Relaxed point defects in Mg4B6O13 (I-43m)

Each is one defect in a periodic cell, named by the atoms that it adds and removes. Nearby atoms may have rearranged, and its site needn't be the most stable one. Unless it was free, the lattice is the bulk crystal's, which may come from another functional.

One O vacancy (B24Mg16O51, charge +2), loosely relaxed in r2SCAN:
91
Lattice="-7.4797 -7.4797 0 -7.4797 0 -7.4797 0 -7.4797 -7.4797" pbc="T T T"
Mg -13.683 -13.683 -14.361
Mg -8.607 -8.61 -13.824
Mg -10.051 -12.383 -12.362
Mg -12.381 -10.053 -12.361
O -8.489 -8.488 -11.852
O -11.228 -11.231 -11.215
B -7.495 -9.364 -11.226
B -9.365 -7.494 -11.225
B -5.361 -7.801 -11.057
B -7.796 -5.369 -11.059
O -6.429 -8.496 -10.557
O -8.497 -6.43 -10.554
O -8.104 -10.154 -10.166
O -10.155 -8.104 -10.166
O -4.778 -6.864 -10.227
O -6.864 -4.782 -10.225
Mg -12.363 -12.364 -10.051
Mg -10.065 -10.065 -10.063
B -7.478 -11.22 -9.353
B -11.22 -7.479 -9.351
B -3.696 -7.485 -9.312
B -7.482 -3.698 -9.311
Mg -8.665 -13.799 -8.682
Mg -13.799 -8.665 -8.68
Mg -6.339 -8.647 -8.555
Mg -8.644 -6.343 -8.551
O -8.517 -11.848 -8.524
O -6.421 -10.593 -8.525
O -11.847 -8.52 -8.525
O -4.374 -8.514 -8.529
O -10.592 -6.423 -8.525
O -3.125 -6.413 -8.544
O -8.513 -4.376 -8.528
O -6.413 -3.124 -8.541
O -10.145 -10.146 -8.111
O -4.82 -4.819 -8.114
B -9.349 -11.214 -7.49
B -5.616 -11.192 -7.461
B -11.213 -9.35 -7.49
B -3.73 -9.349 -7.476
B -11.193 -5.618 -7.461
B -3.753 -5.607 -7.483
B -5.606 -3.751 -7.482
B -9.347 -3.732 -7.475
O -7.477 -7.481 -7.442
O -2.702 -4.78 -6.886
O -4.777 -2.702 -6.882
O -4.788 -10.166 -6.846
O -10.165 -4.79 -6.848
O -6.442 -11.836 -6.397
O -8.546 -10.603 -6.406
O -10.602 -8.545 -6.407
O -3.095 -8.524 -6.438
O -11.838 -6.443 -6.396
O -4.355 -6.414 -6.414
O -6.412 -4.352 -6.411
O -8.523 -3.096 -6.438
Mg -8.643 -8.645 -6.31
Mg -6.314 -6.313 -6.305
B -7.486 -11.197 -5.611
B -11.195 -7.486 -5.61
B -3.733 -7.482 -5.613
B -7.482 -3.731 -5.61
Mg -2.672 -4.911 -4.969
Mg -4.909 -2.679 -4.964
O -6.866 -10.193 -4.769
O -4.78 -8.104 -4.797
O -10.19 -6.868 -4.769
O -2.677 -6.851 -4.777
O -8.101 -4.78 -4.796
O -0.646 -4.85 -4.797
O -6.849 -2.674 -4.777
O -4.843 -0.654 -4.795
O -8.538 -8.539 -4.361
O -6.418 -6.419 -4.364
B -7.481 -9.341 -3.737
B -9.339 -7.482 -3.736
B -5.604 -7.475 -3.748
B -7.473 -5.604 -3.748
O -3.74 -3.749 -3.744
O -6.42 -8.537 -3.132
O -8.535 -6.42 -3.132
O -4.787 -6.854 -2.685
O -6.85 -4.786 -2.686
O -0.629 -2.685 -2.672
O -2.681 -0.63 -2.671
Mg -4.902 -4.904 -2.576
Mg -2.583 -2.582 -2.586
O -4.857 -4.858 -0.58
O -2.702 -2.704 -0.637
O -7.473 -7.471 -0.09

One O vacancy (B24Mg16O51, charge +1, atomic moments summing to 0.4 μB), loosely relaxed in r2SCAN:
91
Lattice="-7.4797 -7.4797 0 -7.4797 0 -7.4797 0 -7.4797 -7.4797" pbc="T T T"
O -7.48 -7.483 -14.935
Mg -8.649 -8.651 -13.821
Mg -13.832 -13.833 -13.713
Mg -10.054 -12.374 -12.379
Mg -12.372 -10.055 -12.378
O -8.511 -8.512 -11.865
O -11.214 -11.215 -11.219
B -7.489 -9.356 -11.231
B -9.354 -7.489 -11.231
B -5.499 -7.618 -11.146
B -7.619 -5.5 -11.145
O -6.441 -8.492 -10.581
O -8.491 -6.442 -10.58
O -8.102 -10.152 -10.172
O -10.15 -8.103 -10.172
O -4.783 -6.845 -10.21
O -6.844 -4.784 -10.209
Mg -12.362 -12.364 -10.066
Mg -10.059 -10.06 -10.053
B -7.478 -11.219 -9.356
B -11.217 -7.479 -9.355
B -3.71 -7.485 -9.337
B -7.484 -3.712 -9.337
Mg -8.616 -13.789 -8.631
Mg -6.334 -8.651 -8.598
Mg -13.787 -8.619 -8.632
Mg -8.647 -6.337 -8.595
O -8.535 -11.837 -8.543
O -6.434 -10.597 -8.526
O -11.835 -8.536 -8.544
O -4.373 -8.522 -8.54
O -10.594 -6.434 -8.526
O -3.105 -6.428 -8.542
O -8.521 -4.375 -8.541
O -6.427 -3.108 -8.543
O -10.147 -10.148 -8.1
O -4.797 -4.798 -8.122
B -9.344 -11.216 -7.49
B -5.601 -11.228 -7.486
B -11.215 -9.345 -7.49
B -3.743 -9.349 -7.479
O -7.479 -7.484 -7.464
B -11.227 -5.602 -7.486
B -3.741 -5.61 -7.491
B -9.348 -3.744 -7.48
B -5.609 -3.742 -7.49
O -4.798 -10.163 -6.855
O -10.162 -4.799 -6.856
O -2.691 -4.786 -6.874
O -4.785 -2.692 -6.873
O -6.416 -11.871 -6.422
O -8.522 -10.605 -6.421
O -10.604 -8.524 -6.42
O -3.115 -8.525 -6.433
O -11.87 -6.417 -6.421
O -4.362 -6.416 -6.426
O -6.415 -4.363 -6.426
O -8.524 -3.117 -6.433
Mg -8.645 -8.646 -6.325
Mg -6.321 -6.321 -6.31
B -7.458 -11.213 -5.629
B -11.212 -7.459 -5.628
B -3.743 -7.477 -5.611
B -7.476 -3.743 -5.611
Mg -2.619 -4.901 -4.943
Mg -4.898 -2.621 -4.941
O -6.852 -10.189 -4.785
O -4.791 -8.104 -4.794
O -10.188 -6.853 -4.784
O -2.683 -6.847 -4.784
O -8.102 -4.792 -4.794
O -0.614 -4.849 -4.821
O -6.845 -2.684 -4.785
O -4.847 -0.615 -4.821
O -8.53 -8.531 -4.375
O -6.428 -6.428 -4.363
O -3.74 -3.745 -3.761
B -7.481 -9.347 -3.742
B -9.346 -7.482 -3.742
B -5.611 -7.481 -3.74
B -7.48 -5.611 -3.739
O -6.43 -8.538 -3.113
O -8.537 -6.431 -3.112
O -4.788 -6.856 -2.691
O -6.853 -4.789 -2.691
O -0.638 -2.696 -2.697
O -2.695 -0.639 -2.697
Mg -4.903 -4.905 -2.59
Mg -2.592 -2.593 -2.579
O -4.776 -4.777 -0.641
O -2.688 -2.689 -0.627

One Mg vacancy (B24Mg15O52, charge -2), relaxed in r2SCAN:
91
Lattice="-7.4797 -7.4797 0 -7.4797 0 -7.4797 0 -7.4797 -7.4797" pbc="T T T"
Mg -8.607 -8.61 -13.816
Mg -10.095 -12.41 -12.41
Mg -12.405 -10.095 -12.409
O -8.541 -8.544 -11.849
O -6.391 -6.395 -11.806
B -5.622 -7.441 -11.252
B -7.438 -5.625 -11.252
O -11.224 -11.228 -11.226
B -7.478 -9.346 -11.221
B -9.343 -7.481 -11.22
O -6.431 -8.535 -10.597
O -8.532 -6.435 -10.597
O -8.114 -10.171 -10.171
O -10.17 -8.117 -10.172
Mg -12.406 -12.41 -10.096
Mg -10.066 -10.069 -10.069
O -4.784 -6.861 -10.142
O -6.857 -4.788 -10.142
B -7.477 -11.221 -9.345
B -11.219 -7.481 -9.346
B -3.728 -7.474 -9.347
B -7.47 -3.732 -9.347
Mg -8.609 -13.814 -8.611
Mg -13.814 -8.612 -8.61
Mg -6.301 -8.65 -8.649
Mg -8.648 -6.303 -8.649
O -8.541 -11.848 -8.543
O -6.431 -10.598 -8.534
O -11.847 -8.545 -8.544
O -4.353 -8.525 -8.524
O -10.596 -6.436 -8.533
O -3.101 -6.416 -8.532
O -8.523 -4.356 -8.526
O -6.413 -3.104 -8.532
O -10.17 -10.172 -8.117
O -4.791 -4.795 -8.121
B -9.344 -11.221 -7.481
B -11.219 -9.346 -7.481
B -3.729 -9.348 -7.473
O -7.482 -7.484 -7.48
B -3.735 -5.611 -7.489
B -9.344 -3.731 -7.474
B -5.608 -3.739 -7.489
B -5.621 -11.253 -7.441
B -11.249 -5.624 -7.441
O -4.785 -10.142 -6.86
O -10.137 -4.787 -6.861
O -2.698 -4.786 -6.846
O -4.784 -2.701 -6.846
O -6.391 -11.806 -6.394
O -8.532 -10.598 -6.434
O -10.596 -8.534 -6.435
O -3.1 -8.533 -6.416
O -11.801 -6.391 -6.39
O -4.372 -6.436 -6.436
O -6.433 -4.377 -6.436
O -8.529 -3.103 -6.417
Mg -8.649 -8.651 -6.302
Mg -6.319 -6.324 -6.323
B -7.438 -11.253 -5.624
B -3.735 -7.49 -5.61
B -11.25 -7.441 -5.623
B -7.487 -3.739 -5.611
Mg -2.542 -4.895 -4.894
Mg -4.893 -2.546 -4.894
O -6.857 -10.142 -4.787
O -4.792 -8.12 -4.794
O -10.139 -6.861 -4.786
O -2.698 -6.847 -4.785
O -8.119 -4.795 -4.795
O -0.62 -4.761 -4.76
O -6.845 -2.702 -4.785
O -4.758 -0.623 -4.76
O -8.522 -8.525 -4.356
O -6.434 -6.437 -4.375
B -7.469 -9.348 -3.731
B -9.345 -7.474 -3.731
B -5.608 -7.49 -3.738
B -7.487 -5.611 -3.738
O -3.731 -3.734 -3.734
O -6.412 -8.533 -3.103
O -8.53 -6.417 -3.103
O -4.784 -6.846 -2.701
O -6.844 -4.786 -2.701
O -0.622 -2.688 -2.688
O -2.685 -0.627 -2.687
Mg -2.562 -2.568 -2.566
Mg -4.892 -4.894 -2.546
O -4.757 -4.761 -0.624
O -2.686 -2.688 -0.626
O -0.23 -0.231 -0.232

One Mg vacancy (B24Mg15O52, charge -1, atomic moments summing to 0.9 μB), loosely relaxed in r2SCAN:
91
Lattice="-7.4797 -7.4797 0 -7.4797 0 -7.4797 0 -7.4797 -7.4797" pbc="T T T"
Mg -8.628 -8.631 -13.798
Mg -10.07 -12.389 -12.388
Mg -12.379 -10.07 -12.382
O -8.54 -8.542 -11.843
O -6.451 -6.453 -11.822
O -11.207 -11.212 -11.215
B -7.479 -9.35 -11.223
B -9.346 -7.481 -11.222
B -5.598 -7.464 -11.244
B -7.462 -5.602 -11.241
O -6.433 -8.525 -10.594
O -8.524 -6.435 -10.592
O -8.104 -10.167 -10.168
O -10.165 -8.107 -10.169
O -4.789 -6.839 -10.162
O -6.836 -4.792 -10.161
Mg -12.371 -12.375 -10.065
Mg -10.055 -10.058 -10.055
B -3.735 -7.472 -9.355
B -7.467 -3.737 -9.354
B -7.48 -11.223 -9.348
B -11.219 -7.481 -9.346
Mg -8.627 -13.795 -8.631
Mg -13.792 -8.629 -8.629
Mg -6.307 -8.645 -8.637
Mg -8.644 -6.31 -8.634
O -8.544 -11.841 -8.546
O -6.434 -10.596 -8.526
O -11.839 -8.546 -8.546
O -4.359 -8.523 -8.526
O -10.592 -6.435 -8.528
O -3.114 -6.415 -8.538
O -8.519 -4.361 -8.528
O -6.411 -3.117 -8.538
O -10.167 -10.17 -8.106
O -4.791 -4.793 -8.109
B -9.345 -11.221 -7.48
B -5.609 -11.247 -7.452
B -3.736 -9.354 -7.473
B -11.219 -9.347 -7.48
O -7.476 -7.482 -7.482
B -3.736 -5.609 -7.483
B -9.349 -3.738 -7.474
B -5.606 -3.738 -7.483
B -11.243 -5.617 -7.45
O -4.792 -10.156 -6.843
O -10.149 -4.795 -6.848
O -2.691 -4.788 -6.849
O -4.785 -2.694 -6.848
O -6.434 -11.825 -6.43
O -8.529 -10.592 -6.434
O -10.591 -8.532 -6.434
O -3.113 -8.537 -6.416
O -11.819 -6.423 -6.418
O -4.367 -6.432 -6.432
O -6.43 -4.369 -6.431
O -8.532 -3.115 -6.418
Mg -8.642 -8.64 -6.308
Mg -6.319 -6.321 -6.32
B -7.458 -11.241 -5.613
B -11.238 -7.456 -5.617
B -3.736 -7.483 -5.608
B -7.481 -3.738 -5.608
Mg -2.559 -4.893 -4.898
Mg -4.887 -2.56 -4.897
O -6.841 -10.157 -4.793
O -4.79 -8.11 -4.793
O -10.15 -6.849 -4.793
O -2.69 -6.847 -4.786
O -8.109 -4.792 -4.792
O -0.629 -4.756 -4.756
O -6.842 -2.693 -4.785
O -4.753 -0.631 -4.758
O -8.521 -8.526 -4.36
O -6.43 -6.432 -4.37
B -7.468 -9.354 -3.737
B -9.349 -7.474 -3.737
B -5.606 -7.483 -3.738
B -7.48 -5.608 -3.738
O -3.735 -3.741 -3.736
O -6.411 -8.538 -3.116
O -8.533 -6.417 -3.115
O -4.783 -6.847 -2.694
O -6.843 -4.785 -2.693
O -0.62 -2.693 -2.692
O -2.69 -0.625 -2.692
Mg -4.89 -4.896 -2.551
Mg -2.568 -2.572 -2.573
O -4.755 -4.758 -0.623
O -2.69 -2.693 -0.626
O -0.242 -0.241 -0.244

One B vacancy (B23Mg16O52, charge -3), relaxed in r2SCAN:
91
Lattice="-7.4797 -7.4797 0 -7.4797 0 -7.4797 0 -7.4797 -7.4797" pbc="T T T"
Mg -13.623 -13.513 -14.079
Mg -8.55 -8.603 -13.822
Mg -12.557 -10.342 -12.67
Mg -10.109 -12.435 -12.413
O -8.529 -8.495 -11.89
O -6.488 -6.445 -11.89
O -11.261 -11.259 -11.276
B -7.521 -9.336 -11.223
B -9.35 -7.482 -11.22
B -5.673 -7.481 -11.221
B -7.522 -5.628 -11.217
O -6.488 -8.517 -10.553
O -8.529 -6.469 -10.55
O -8.235 -10.24 -10.321
O -10.17 -8.151 -10.207
O -4.78 -6.781 -10.247
Mg -12.427 -12.349 -10.102
Mg -10.15 -10.081 -10.098
O -6.887 -4.792 -10.126
B -7.448 -11.215 -9.508
B -11.178 -7.486 -9.366
B -3.73 -7.386 -9.412
B -7.52 -3.725 -9.312
O -6.312 -10.663 -8.995
Mg -8.589 -13.769 -8.693
Mg -13.753 -8.601 -8.611
O -4.303 -8.386 -8.612
Mg -8.549 -6.36 -8.618
O -3.081 -6.32 -8.598
O -8.457 -11.841 -8.533
O -11.814 -8.577 -8.531
O -10.465 -6.585 -8.461
O -8.57 -4.379 -8.513
O -6.441 -3.093 -8.503
Mg -6.141 -8.928 -8.364
O -10.13 -10.189 -8.118
O -4.779 -4.764 -8.13
B -9.26 -11.22 -7.48
B -11.181 -9.39 -7.464
B -3.772 -9.193 -7.473
B -11.251 -5.769 -7.486
B -3.7 -5.572 -7.498
B -9.439 -3.742 -7.481
B -5.61 -3.742 -7.481
O -7.431 -7.537 -7.443
O -4.906 -9.709 -6.922
O -10.24 -4.796 -6.86
O -2.651 -4.773 -6.844
O -4.78 -2.719 -6.832
O -2.986 -8.379 -6.498
O -6.441 -4.39 -6.457
O -8.461 -10.599 -6.425
O -10.562 -8.642 -6.365
Mg -6.271 -6.362 -6.35
O -4.333 -6.386 -6.43
O -8.568 -3.104 -6.449
Mg -8.591 -8.669 -6.27
O -11.783 -6.574 -6.346
O -6.317 -11.78 -5.972
B -3.698 -7.476 -5.594
B -7.52 -3.758 -5.648
B -7.45 -11.228 -5.453
B -11.211 -7.577 -5.549
O -8.139 -4.857 -4.9
Mg -2.67 -4.881 -4.864
Mg -4.946 -2.614 -4.858
O -4.733 -8.149 -4.779
O -10.149 -6.901 -4.793
O -2.69 -6.812 -4.753
O -6.886 -2.692 -4.834
O -4.78 -0.703 -4.714
O -6.916 -10.091 -4.646
O -0.756 -4.724 -4.639
O -6.44 -6.508 -4.441
O -8.548 -8.533 -4.324
B -7.49 -5.673 -3.836
B -9.35 -7.482 -3.741
B -5.546 -7.482 -3.741
O -3.782 -3.706 -3.683
B -7.489 -9.29 -3.646
O -8.551 -6.43 -3.159
O -6.439 -8.456 -3.042
O -6.917 -4.876 -2.833
O -4.732 -6.814 -2.703
O -2.67 -0.585 -2.69
O -0.659 -2.624 -2.58
Mg -2.628 -2.53 -2.548
Mg -5.077 -4.626 -2.294
O -4.904 -5.253 -0.56
O -2.762 -2.689 -0.621
O -7.436 -7.426 -0.038

One B vacancy (B23Mg16O52, charge -2, atomic moments summing to 0.9 μB), loosely relaxed in r2SCAN:
91
Lattice="-7.4797 -7.4797 0 -7.4797 0 -7.4797 0 -7.4797 -7.4797" pbc="T T T"
Mg -13.671 -13.583 -14.005
Mg -8.58 -8.61 -13.808
Mg -12.51 -10.268 -12.601
Mg -10.113 -12.429 -12.398
O -8.537 -8.513 -11.869
O -6.478 -6.452 -11.892
O -11.247 -11.238 -11.258
B -7.51 -9.339 -11.221
B -9.349 -7.482 -11.22
B -5.647 -7.481 -11.22
B -7.509 -5.625 -11.219
O -6.477 -8.512 -10.551
O -8.535 -6.453 -10.57
O -8.184 -10.232 -10.271
O -10.164 -8.132 -10.191
O -4.77 -6.771 -10.249
Mg -12.423 -12.333 -10.087
Mg -10.118 -10.069 -10.092
O -6.893 -4.797 -10.127
B -7.415 -11.242 -9.492
B -11.189 -7.483 -9.362
B -3.725 -7.38 -9.41
B -7.53 -3.729 -9.309
O -6.233 -10.658 -9.009
Mg -8.584 -13.785 -8.684
Mg -13.757 -8.615 -8.593
O -4.323 -8.379 -8.608
Mg -8.58 -6.351 -8.632
O -3.074 -6.326 -8.588
O -8.394 -11.852 -8.511
O -11.808 -8.575 -8.537
O -10.514 -6.537 -8.468
O -8.598 -4.373 -8.511
O -6.447 -3.105 -8.506
Mg -6.192 -8.856 -8.439
O -10.104 -10.192 -8.114
O -4.774 -4.768 -8.117
B -9.23 -11.22 -7.479
B -11.17 -9.392 -7.469
B -3.804 -9.206 -7.501
O -7.452 -7.517 -7.465
B -11.283 -5.757 -7.46
B -3.69 -5.57 -7.493
B -9.47 -3.741 -7.481
B -5.611 -3.741 -7.48
O -4.987 -9.688 -6.919
O -10.303 -4.774 -6.851
O -2.624 -4.771 -6.849
O -4.774 -2.715 -6.844
O -3.036 -8.429 -6.491
O -6.446 -4.379 -6.454
O -8.596 -3.108 -6.452
O -8.397 -10.589 -6.446
O -10.554 -8.636 -6.374
O -11.803 -6.581 -6.351
O -4.329 -6.388 -6.425
Mg -6.278 -6.349 -6.37
Mg -8.585 -8.655 -6.276
O -6.237 -11.785 -5.951
B -7.53 -3.753 -5.652
B -11.205 -7.582 -5.551
B -3.71 -7.479 -5.599
B -7.416 -11.202 -5.467
Mg -2.638 -4.895 -4.872
O -8.144 -4.848 -4.895
Mg -4.945 -2.629 -4.874
O -4.742 -8.151 -4.773
O -10.149 -6.899 -4.796
O -2.684 -6.832 -4.77
O -6.893 -2.686 -4.834
O -0.704 -4.732 -4.687
O -4.771 -0.711 -4.712
O -6.896 -10.095 -4.639
O -6.448 -6.509 -4.451
O -8.548 -8.537 -4.325
B -7.493 -5.67 -3.84
B -9.349 -7.481 -3.74
B -5.572 -7.481 -3.741
O -3.769 -3.727 -3.707
B -7.493 -9.292 -3.641
O -8.548 -6.425 -3.156
O -6.447 -8.454 -3.032
O -6.894 -4.868 -2.841
O -4.741 -6.812 -2.711
O -2.67 -0.587 -2.684
O -0.666 -2.634 -2.586
Mg -2.635 -2.538 -2.565
Mg -5.027 -4.699 -2.362
O -4.982 -5.274 -0.564
O -2.826 -2.709 -0.633
O -7.452 -7.447 -0.017

One interstitial O atom (B24Mg16O53, charge -2), loosely relaxed in r2SCAN:
93
Lattice="-7.4797 -7.4797 0 -7.4797 0 -7.4797 0 -7.4797 -7.4797" pbc="T T T"
Mg -13.779 -13.883 -13.823
Mg -8.609 -8.63 -13.77
Mg -10.07 -12.388 -12.335
Mg -12.554 -9.811 -12.121
O -6.458 -6.471 -11.865
O -8.518 -8.623 -11.807
B -9.336 -7.504 -11.288
O -11.232 -11.196 -11.212
B -7.46 -9.404 -11.186
B -5.618 -7.503 -11.221
B -7.511 -5.639 -11.229
O -6.422 -8.556 -10.567
O -8.541 -6.481 -10.592
O -10.267 -8.069 -10.269
O -4.799 -6.861 -10.184
O -6.857 -4.85 -10.152
Mg -12.384 -12.366 -10.066
O -8.1 -10.203 -10.129
Mg -10.067 -10.02 -10.08
B -3.736 -7.475 -9.357
B -7.473 -11.278 -9.334
B -11.271 -7.48 -9.328
B -7.49 -3.79 -9.312
Mg -13.701 -8.569 -8.834
Mg -8.632 -13.842 -8.626
Mg -6.29 -8.684 -8.604
Mg -8.616 -6.381 -8.628
O -3.11 -6.377 -8.616
O -8.532 -11.907 -8.531
O -6.42 -10.634 -8.513
O -11.789 -8.57 -8.475
O -4.342 -8.567 -8.542
O -10.569 -6.445 -8.528
O -8.5 -4.445 -8.456
O -6.462 -3.112 -8.491
O -10.178 -10.224 -8.135
O -4.82 -4.792 -8.123
B -9.379 -11.278 -7.496
B -11.191 -9.398 -7.453
B -3.752 -9.42 -7.457
O -14.931 -7.533 -7.519
O -7.459 -7.533 -7.456
B -11.194 -5.635 -7.462
B -3.75 -5.623 -7.531
B -5.632 -3.747 -7.466
B -5.617 -11.257 -7.429
B -9.338 -3.791 -7.439
O -2.73 -4.823 -6.856
O -4.844 -10.169 -6.776
O -10.14 -4.849 -6.805
O -4.772 -2.73 -6.824
O -4.339 -6.563 -6.62
O -6.49 -11.954 -6.477
O -8.576 -10.656 -6.472
O -3.069 -8.615 -6.476
O -10.54 -8.585 -6.395
O -11.828 -6.477 -6.433
O -6.442 -4.406 -6.417
O -8.528 -3.118 -6.407
Mg -6.256 -6.359 -6.284
Mg -8.558 -8.716 -6.217
B -7.548 -11.319 -5.657
B -3.626 -7.489 -5.722
B -11.19 -7.52 -5.602
B -7.478 -3.766 -5.592
O -2.435 -6.931 -5.033
O -6.962 -10.253 -4.915
Mg -4.871 -2.598 -4.875
O -4.633 -7.919 -4.785
O -10.154 -6.884 -4.775
Mg -2.753 -4.922 -4.816
O -8.12 -4.785 -4.761
O -0.692 -4.85 -4.792
O -6.827 -2.726 -4.763
O -4.801 -0.639 -4.802
O -6.563 -6.564 -4.368
O -8.509 -8.568 -4.284
O -4.475 -5.584 -4.256
B -5.145 -6.777 -3.95
B -7.448 -9.517 -3.709
B -9.311 -7.497 -3.712
B -7.471 -5.643 -3.731
O -3.653 -3.402 -3.644
O -6.283 -9.028 -3.169
O -8.553 -6.41 -3.085
O -6.826 -4.817 -2.685
O -0.69 -2.849 -2.697
Mg -4.818 -4.755 -2.573
O -2.661 -0.592 -2.649
O -4.994 -6.943 -2.462
Mg -2.536 -2.483 -2.504
O -4.746 -4.784 -0.588
O -2.725 -2.794 -0.605

One interstitial O atom (B24Mg16O53, charge -1, atomic moments summing to 0.9 μB), loosely relaxed in r2SCAN:
93
Lattice="-7.4797 -7.4797 0 -7.4797 0 -7.4797 0 -7.4797 -7.4797" pbc="T T T"
Mg -13.783 -13.867 -13.808
Mg -8.581 -8.667 -13.784
Mg -10.079 -12.376 -12.342
Mg -12.523 -9.837 -12.146
O -6.449 -6.471 -11.855
O -8.509 -8.6 -11.824
B -9.322 -7.501 -11.266
O -11.24 -11.193 -11.2
B -7.46 -9.403 -11.194
B -5.618 -7.511 -11.217
B -7.505 -5.64 -11.228
O -6.422 -8.567 -10.571
O -8.528 -6.478 -10.579
O -10.229 -8.085 -10.242
O -4.804 -6.88 -10.169
O -6.859 -4.835 -10.162
Mg -12.388 -12.391 -10.076
O -8.105 -10.209 -10.143
Mg -10.068 -10.035 -10.067
B -3.732 -7.491 -9.358
B -7.478 -11.265 -9.328
B -11.223 -7.483 -9.316
B -7.487 -3.781 -9.329
Mg -13.732 -8.594 -8.777
Mg -8.624 -13.836 -8.619
Mg -6.279 -8.682 -8.611
Mg -8.596 -6.365 -8.62
O -3.098 -6.391 -8.622
O -8.532 -11.894 -8.526
O -6.405 -10.635 -8.523
O -11.805 -8.563 -8.496
O -4.33 -8.573 -8.529
O -10.545 -6.463 -8.497
O -8.499 -4.427 -8.473
O -6.447 -3.11 -8.515
O -10.175 -10.209 -8.123
O -4.813 -4.802 -8.131
B -9.375 -11.266 -7.49
B -11.205 -9.391 -7.459
O -14.931 -7.525 -7.507
O -7.455 -7.539 -7.459
B -11.187 -5.638 -7.452
B -3.743 -5.632 -7.544
B -5.622 -3.753 -7.48
B -5.606 -11.25 -7.423
B -3.736 -9.412 -7.444
B -9.331 -3.797 -7.437
O -2.725 -4.826 -6.867
O -4.831 -10.16 -6.769
O -10.133 -4.85 -6.804
O -4.778 -2.732 -6.828
O -4.33 -6.571 -6.62
O -6.478 -11.935 -6.466
O -8.57 -10.651 -6.454
O -10.567 -8.577 -6.4
O -3.048 -8.609 -6.448
O -11.835 -6.47 -6.426
O -6.444 -4.411 -6.438
O -8.523 -3.141 -6.393
Mg -8.599 -8.706 -6.27
Mg -6.26 -6.361 -6.327
B -3.617 -7.49 -5.718
B -7.533 -11.306 -5.642
B -11.205 -7.514 -5.598
B -7.466 -3.779 -5.593
O -2.497 -6.887 -4.962
O -6.936 -10.251 -4.871
Mg -2.727 -4.901 -4.866
Mg -4.861 -2.606 -4.872
O -4.63 -7.924 -4.774
O -10.168 -6.872 -4.771
O -0.683 -4.851 -4.797
O -8.106 -4.818 -4.764
O -6.821 -2.743 -4.761
O -4.798 -0.65 -4.792
O -4.686 -5.52 -4.385
O -8.533 -8.572 -4.327
O -6.547 -6.591 -4.34
B -5.132 -6.825 -3.941
B -7.491 -9.478 -3.733
B -9.34 -7.511 -3.729
B -7.503 -5.636 -3.705
O -3.636 -3.513 -3.639
O -6.358 -8.884 -3.17
O -8.546 -6.447 -3.088
O -6.848 -4.836 -2.671
O -0.685 -2.815 -2.7
O -2.678 -0.625 -2.673
O -4.887 -6.867 -2.504
Mg -4.866 -4.758 -2.546
Mg -2.549 -2.52 -2.488
O -4.736 -4.782 -0.583
O -2.71 -2.785 -0.587

One interstitial Mg atom (B24Mg17O52, charge +2), loosely relaxed in r2SCAN:
93
Lattice="-7.4797 -7.4797 0 -7.4797 0 -7.4797 0 -7.4797 -7.4797" pbc="T T T"
Mg -13.588 -13.797 -13.799
Mg -8.645 -8.851 -13.796
Mg -10.043 -12.4 -12.399
Mg -12.371 -10.07 -12.366
O -8.537 -8.505 -11.869
O -6.458 -6.426 -11.872
O -11.205 -11.237 -11.238
B -7.485 -9.355 -11.229
B -9.341 -7.484 -11.191
B -5.608 -7.477 -11.229
B -7.478 -5.621 -11.19
O -6.423 -8.539 -10.614
O -8.525 -6.438 -10.573
O -8.117 -10.173 -10.173
O -10.193 -8.109 -10.206
O -4.789 -6.846 -10.173
O -6.85 -4.769 -10.207
Mg -12.37 -12.365 -10.07
Mg -10.078 -10.069 -10.071
B -7.485 -11.228 -9.355
B -11.223 -7.469 -9.36
B -3.734 -7.477 -9.354
B -7.492 -3.74 -9.361
Mg -8.646 -13.799 -8.853
Mg -13.776 -8.666 -8.666
Mg -6.311 -8.653 -8.654
O -10.573 -6.421 -8.574
Mg -8.624 -6.336 -8.619
O -8.539 -4.388 -8.574
O -8.537 -11.869 -8.504
O -6.423 -10.614 -8.539
O -11.843 -8.52 -8.523
O -4.35 -8.538 -8.538
O -3.094 -6.425 -8.503
O -6.442 -3.119 -8.522
O -10.194 -10.204 -8.112
O -4.757 -4.767 -8.11
B -9.342 -11.188 -7.485
B -5.608 -11.229 -7.477
B -11.223 -9.357 -7.471
B -3.734 -9.354 -7.478
O -7.468 -7.494 -7.494
B -11.176 -5.625 -7.505
B -3.772 -5.619 -7.483
B -9.338 -3.785 -7.506
B -5.604 -3.738 -7.471
O -0.174 -7.307 -7.306
O -10.146 -4.815 -6.88
O -4.791 -10.172 -6.848
O -2.655 -4.827 -6.784
O -4.803 -2.679 -6.839
O -11.752 -6.459 -6.459
O -8.502 -3.208 -6.462
O -6.458 -11.869 -6.425
O -8.523 -10.571 -6.44
O -10.573 -8.573 -6.423
O -3.093 -8.505 -6.426
O -4.392 -6.437 -6.438
O -6.389 -4.388 -6.423
Mg -8.625 -8.617 -6.336
Mg -6.345 -6.336 -6.337
Mg -1.316 -6.163 -6.168
B -7.478 -11.189 -5.621
B -11.177 -7.505 -5.624
B -3.773 -7.484 -5.621
B -7.458 -3.785 -5.626
Mg -4.953 -2.53 -4.877
O -6.85 -10.205 -4.77
O -4.757 -8.111 -4.768
O -10.147 -6.88 -4.815
O -2.654 -6.785 -4.831
O -8.082 -4.816 -4.817
O -0.697 -4.828 -4.828
O -6.887 -2.68 -4.823
O -4.802 -0.596 -4.823
Mg -2.746 -4.738 -4.735
O -8.54 -8.573 -4.388
O -6.389 -6.423 -4.389
B -9.338 -7.504 -3.785
B -7.457 -5.624 -3.786
B -7.491 -9.359 -3.74
B -5.603 -7.47 -3.74
O -3.835 -3.649 -3.649
O -8.502 -6.459 -3.211
O -6.441 -8.521 -3.119
O -4.801 -6.836 -2.682
O -6.886 -4.822 -2.681
O -0.646 -2.682 -2.683
O -2.658 -0.596 -2.678
Mg -4.952 -4.874 -2.528
Mg -2.608 -2.53 -2.53
O -4.802 -4.823 -0.596
O -2.661 -2.681 -0.597
